Relaxed crystal structures

NbWCo2 (Cmmm), relaxed in r2SCAN:
{"group": "Cmmm", "cell": {"a": 5.597, "b": 7.086, "c": 2.787}, "sites": [["Nb", "2a", 0, 0, 0], ["W", "2b", 0.5, 0, 0], ["Co", "4f", 0.25, 0.25, 0.5]]}

NbWCo2 (Fm-3m), relaxed in r2SCAN:
{"group": "Fm-3m", "cell": {"a": 6.076}, "sites": [["Nb", "4a", 0, 0, 0], ["W", "4b", 0.5, 0.5, 0.5], ["Co", "8c", 0.25, 0.25, 0.25]]}

NbWCo2 (R3m), relaxed in r2SCAN:
{"group": "R3m", "cell": {"a": 4.803, "c": 40.973}, "sites": [["Co", "3a", 0, 0, 0], ["Co", "9b", 0.8319, 0.1681, 0.0488], ["Co", "9b", 0.8328, 0.1672, 0.1676], ["Co", "9b", 0.8342, 0.1658, 0.2842], ["Nb", "3a", 0, 0, 0.3433], ["Nb", "3a", 0, 0, 0.6565], ["W", "3a", 0, 0, 0.4089], ["W", "3a", 0, 0, 0.4692], ["W", "3a", 0, 0, 0.5313], ["W", "3a", 0, 0, 0.5912], ["Nb", "3a", 0, 0, 0.1082], ["Nb", "3a", 0, 0, 0.7741], ["Nb", "3a", 0, 0, 0.2266], ["W", "3a", 0, 0, 0.8927]]}

NbWCo2 (R3m), relaxed in r2SCAN:
{"group": "R3m", "cell": {"a": 4.844, "c": 103.862}, "sites": [["Co", "3a", 0, 0, 0], ["Co", "3a", 0, 0, 0.5002], ["W", "3a", 0, 0, 0.2501], ["W", "3a", 0, 0, 0.7503], ["Co", "9b", 0.8335, 0.1665, 0.0192], ["Co", "9b", 0.8365, 0.1635, 0.0641], ["Co", "9b", 0.8341, 0.1659, 0.5195], ["Co", "9b", 0.8371, 0.1629, 0.5637], ["Co", "9b", 0.8297, 0.1703, 0.7701], ["Co", "9b", 0.8346, 0.1654, 0.8147], ["Co", "9b", 0.8297, 0.1703, 0.2699], ["Co", "9b", 0.8346, 0.1654, 0.3144], ["Nb", "3a", 0, 0, 0.3374], ["Nb", "3a", 0, 0, 0.4131], ["Nb", "3a", 0, 0, 0.8376], ["Nb", "3a", 0, 0, 0.9131], ["Nb", "3a", 0, 0, 0.0878], ["Nb", "3a", 0, 0, 0.1636], ["Nb", "3a", 0, 0, 0.5873], ["Nb", "3a", 0, 0, 0.6633], ["W", "3a", 0, 0, 0.363], ["W", "3a", 0, 0, 0.3871], ["W", "3a", 0, 0, 0.8632], ["W", "3a", 0, 0, 0.887], ["W", "3a", 0, 0, 0.1138], ["W", "3a", 0, 0, 0.1375], ["W", "3a", 0, 0, 0.6134], ["W", "3a", 0, 0, 0.6373], ["Nb", "3a", 0, 0, 0.7085], ["Nb", "3a", 0, 0, 0.2085], ["Nb", "3a", 0, 0, 0.7919], ["Nb", "3a", 0, 0, 0.2917], ["Nb", "3a", 0, 0, 0.0414], ["W", "3a", 0, 0, 0.5413], ["W", "3a", 0, 0, 0.4589], ["W", "3a", 0, 0, 0.9587]]}

NbWCo2 (Pbcm), relaxed in r2SCAN:
{"group": "Pbcm", "cell": {"a": 58.671, "b": 4.41, "c": 4.361}, "sites": [["Co", "4d", 0.01, 0.0937, 0.25], ["Co", "4d", 0.0306, 0.5892, 0.25], ["Co", "4d", 0.051, 0.0799, 0.25], ["Co", "4d", 0.0712, 0.563, 0.25], ["Co", "4d", 0.092, 0.0349, 0.25], ["Co", "4d", 0.1136, 0.5137, 0.25], ["Nb", "4d", 0.1388, 0.0032, 0.25], ["Co", "4d", 0.1652, 0.5018, 0.25], ["Nb", "4d", 0.1911, 0.0003, 0.25], ["Co", "4d", 0.2173, 0.5001, 0.25], ["Nb", "4d", 0.2433, 0, 0.25], ["Co", "4d", 0.2694, 0.4999, 0.25], ["Nb", "4d", 0.2954, 0, 0.25], ["Co", "4d", 0.3221, 0.5, 0.25], ["Nb", "4d", 0.3478, 0, 0.25], ["W", "4d", 0.3768, 0.5, 0.25], ["W", "4d", 0.4036, 0, 0.25], ["W", "4d", 0.4316, 0.5, 0.25], ["W", "4d", 0.4586, 0, 0.25], ["W", "4d", 0.4864, 0.5, 0.25]]}

NbWCo2 (P-3), relaxed in r2SCAN:
{"group": "P-3", "cell": {"a": 4.396, "c": 67.361}, "sites": [["Co", "6g", 0.3334, -0.0012, 0.0149], ["Co", "2c", 0, 0, 0.0443], ["Co", "2d", "1/3", "2/3", 0.0454], ["Co", "2d", "2/3", "1/3", 0.0444], ["Co", "6g", 0.6855, 0.0174, 0.0741], ["Co", "2d", "1/3", "2/3", 0.0994], ["Co", "2d", "2/3", "1/3", 0.1063], ["Nb", "2c", 0, 0, 0.1151], ["Co", "2d", "1/3", "2/3", 0.1333], ["Nb", "2d", "2/3", "1/3", 0.1443], ["Co", "2c", 0, 0, 0.1567], ["Nb", "2d", "1/3", "2/3", 0.1712], ["Co", "2d", "2/3", "1/3", 0.1837], ["Nb", "2c", 0, 0, 0.1968], ["Co", "2d", "1/3", "2/3", 0.2102], ["Nb", "2d", "2/3", "1/3", 0.2231], ["Co", "2c", 0, 0, 0.2363], ["Nb", "2d", "1/3", "2/3", 0.2493], ["Co", "2d", "2/3", "1/3", 0.2624], ["Nb", "2c", 0, 0, 0.2757], ["Co", "2d", "1/3", "2/3", 0.2885], ["Nb", "2d", "2/3", "1/3", 0.3019], ["Co", "2c", 0, 0, 0.3149], ["Nb", "2d", "1/3", "2/3", 0.3274], ["Co", "2d", "2/3", "1/3", 0.3422], ["Nb", "2c", 0, 0, 0.354], ["W", "2d", "1/3", "2/3", 0.3691], ["W", "2d", "2/3", "1/3", 0.3825], ["W", "2c", 0, 0, 0.3967], ["W", "2d", "1/3", "2/3", 0.4101], ["W", "2d", "2/3", "1/3", 0.4243], ["W", "2c", 0, 0, 0.4376], ["W", "2d", "1/3", "2/3", 0.4518], ["W", "2d", "2/3", "1/3", 0.4653], ["W", "2c", 0, 0, 0.4794], ["W", "2d", "1/3", "2/3", 0.493]]}

NbWCo2 (P4/nmm), relaxed in r2SCAN:
{"group": "P4/nmm", "origin": 2, "cell": {"a": 3.131, "c": 34.398}, "sites": [["Co", "2c", 0.25, 0.25, 0.0193], ["Nb", "2c", 0.25, 0.25, 0.9388], ["Co", "2c", 0.25, 0.25, 0.1023], ["Co", "2c", 0.25, 0.25, 0.863], ["Co", "2c", 0.25, 0.25, 0.1719], ["Nb", "2c", 0.25, 0.25, 0.7872], ["Co", "2c", 0.25, 0.25, 0.2548], ["Co", "2c", 0.25, 0.25, 0.7065], ["Nb", "2c", 0.25, 0.25, 0.3355], ["W", "2c", 0.25, 0.25, 0.6153], ["W", "2c", 0.25, 0.25, 0.4297], ["W", "2c", 0.25, 0.25, 0.5226]]}

NbWCo2 (P21/m), relaxed in r2SCAN:
{"group": "P2_1/m", "cell": {"a": 17.015, "b": 4.877, "c": 9.266, "beta": 90.14}, "sites": [["Co", "2e", 0.1146, 0.25, 0.0737], ["Co", "2e", 0.6143, 0.25, 0.426], ["Co", "2e", 0.2571, 0.25, 0.1381], ["Co", "2e", 0.7558, 0.25, 0.3619], ["Co", "2e", 0.1554, 0.25, 0.325], ["Co", "2e", 0.6554, 0.25, 0.1717], ["Nb", "2e", 0.1797, 0.25, 0.6026], ["W", "2e", 0.6803, 0.25, 0.8956], ["Nb", "2e", 0.3256, 0.25, 0.6817], ["Nb", "2e", 0.8245, 0.25, 0.8167], ["Nb", "2e", 0.4506, 0.25, 0.4793], ["Nb", "2e", 0.9496, 0.25, 0.0206], ["W", "2e", 0.4074, 0.25, 0.1972], ["W", "2e", 0.9076, 0.25, 0.3007], ["Co", "2e", 0.0787, 0.25, 0.8206], ["Co", "2e", 0.5785, 0.25, 0.6814], ["Co", "2e", 0.3632, 0.25, 0.9453], ["Co", "2e", 0.8645, 0.25, 0.5547], ["Nb", "2e", 0.0349, 0.25, 0.5239], ["Nb", "2e", 0.5366, 0.25, 0.9754], ["Co", "4f", 0.5394, 0.9987, 0.2468], ["Co", "4f", 0.0392, 0.9983, 0.2524], ["W", "4f", 0.2905, 0.0011, 0.3913], ["W", "4f", 0.7886, 0.001, 0.106]]}

NbWCo2 (P-1), relaxed in r2SCAN:
{"group": "P-1", "cell": {"a": 4.394, "b": 4.395, "c": 67.449, "alpha": 89.38, "beta": 88.75, "gamma": 60.01}, "sites": [["Nb", "2i", 0.0469, 0.1674, 0.3558], ["Nb", "2i", 0.0733, 0.1674, 0.2768], ["Nb", "2i", 0.0999, 0.1672, 0.198], ["Nb", "2i", 0.2248, 0.1662, 0.8274], ["Nb", "2i", 0.2512, 0.166, 0.7495], ["Nb", "2i", 0.2773, 0.1659, 0.6717], ["Nb", "2i", 0.3693, 0.501, 0.3849], ["Nb", "2i", 0.3978, 0.5008, 0.3029], ["Nb", "2i", 0.4243, 0.5006, 0.2242], ["Nb", "2i", 0.4509, 0.5004, 0.1459], ["W", "2i", 0.1271, 0.167, 0.1175], ["W", "2i", 0.1412, 0.1669, 0.0757], ["W", "2i", 0.155, 0.1668, 0.0347], ["W", "2i", 0.169, 0.1666, 0.993], ["W", "2i", 0.1829, 0.1665, 0.9519], ["W", "2i", 0.1969, 0.1664, 0.9101], ["W", "2i", 0.2107, 0.1663, 0.8692], ["W", "2i", 0.4653, 0.5003, 0.1032], ["W", "2i", 0.479, 0.5002, 0.0623], ["W", "2i", 0.4931, 0.5001, 0.0205], ["Co", "2i", 0.0046, 0.1668, 0.485], ["Co", "2i", 0.0121, 0.5016, 0.4553], ["Co", "2i", 0.0322, 0.1678, 0.3945], ["Co", "2i", 0.0351, 0.8302, 0.4257], ["Co", "2i", 0.06, 0.1675, 0.3163], ["Co", "2i", 0.0865, 0.1673, 0.2374], ["Co", "2i", 0.1136, 0.1671, 0.1577], ["Co", "2i", 0.238, 0.1661, 0.7886], ["Co", "2i", 0.2644, 0.1659, 0.7105], ["Co", "2i", 0.2894, 0.1661, 0.6343], ["Co", "2i", 0.3032, 0.1654, 0.6012], ["Co", "2i", 0.3124, 0.508, 0.5743], ["Co", "2i", 0.3185, 0.835, 0.5447], ["Co", "2i", 0.3285, 0.1668, 0.5149], ["Co", "2i", 0.3382, 0.5001, 0.4852], ["Co", "2i", 0.3488, 0.834, 0.4553], ["Co", "2i", 0.349, 0.178, 0.4257], ["Co", "2i", 0.3845, 0.5007, 0.3431], ["Co", "2i", 0.411, 0.5007, 0.2635], ["Co", "2i", 0.4376, 0.5004, 0.185]]}

NbWCo2 (P-3), relaxed in r2SCAN:
{"group": "P-3", "cell": {"a": 4.403, "c": 66.889}, "sites": [["Co", "6g", 0.3332, 0.0001, 0.015], ["Co", "2c", 0, 0, 0.0449], ["Co", "2d", "1/3", "2/3", 0.0449], ["Co", "2d", "2/3", "1/3", 0.045], ["Co", "6g", 0.6646, -0.0014, 0.075], ["Co", "6g", 0.3302, 0.0086, 0.1048], ["Co", "2d", "1/3", "2/3", 0.1318], ["Co", "2d", "2/3", "1/3", 0.1363], ["Nb", "2c", 0, 0, 0.1458], ["Co", "2d", "1/3", "2/3", 0.1652], ["Nb", "2d", "2/3", "1/3", 0.1752], ["Co", "2c", 0, 0, 0.1879], ["Nb", "2d", "1/3", "2/3", 0.2028], ["Co", "2d", "2/3", "1/3", 0.2149], ["Nb", "2c", 0, 0, 0.2284], ["Co", "2d", "1/3", "2/3", 0.2416], ["Nb", "2d", "2/3", "1/3", 0.2547], ["Co", "2c", 0, 0, 0.2681], ["Nb", "2d", "1/3", "2/3", 0.2805], ["Co", "2d", "2/3", "1/3", 0.2953], ["Nb", "2c", 0, 0, 0.3075], ["W", "2d", "1/3", "2/3", 0.3223], ["W", "2d", "2/3", "1/3", 0.3361], ["W", "2c", 0, 0, 0.3505], ["Nb", "2d", "1/3", "2/3", 0.3645], ["W", "2d", "2/3", "1/3", 0.379], ["W", "2c", 0, 0, 0.393], ["W", "2d", "1/3", "2/3", 0.4074], ["Nb", "2d", "2/3", "1/3", 0.4216], ["W", "2c", 0, 0, 0.4359], ["W", "2d", "1/3", "2/3", 0.45], ["W", "2d", "2/3", "1/3", 0.4642], ["Nb", "2c", 0, 0, 0.4784], ["W", "2d", "1/3", "2/3", 0.493]]}

NbWCo2 (C2/m), relaxed in r2SCAN:
{"group": "C2/m", "cell": {"a": 8.448, "b": 4.789, "c": 21.535, "beta": 94.15}, "sites": [["Nb", "4i", 0.0343, 0, 0.6849], ["Nb", "4i", 0.2906, 0, 0.2774], ["Nb", "4i", 0.3329, 0, 0.4982], ["Nb", "4i", 0.3975, 0, 0.9007], ["W", "4i", 0.01, 0, 0.5577], ["W", "4i", 0.0684, 0, 0.8992], ["W", "4i", 0.2581, 0, 0.0344], ["W", "4i", 0.2795, 0, 0.1536], ["Co", "4g", 0, 0.2463, 0], ["Co", "4i", 0.2143, 0, 0.7945], ["Co", "4i", 0.3718, 0, 0.702], ["Co", "4i", 0.4765, 0, 0.3893], ["Co", "8j", 0.0352, 0.2489, 0.2055], ["Co", "8j", 0.2299, 0.2484, 0.3891]]}
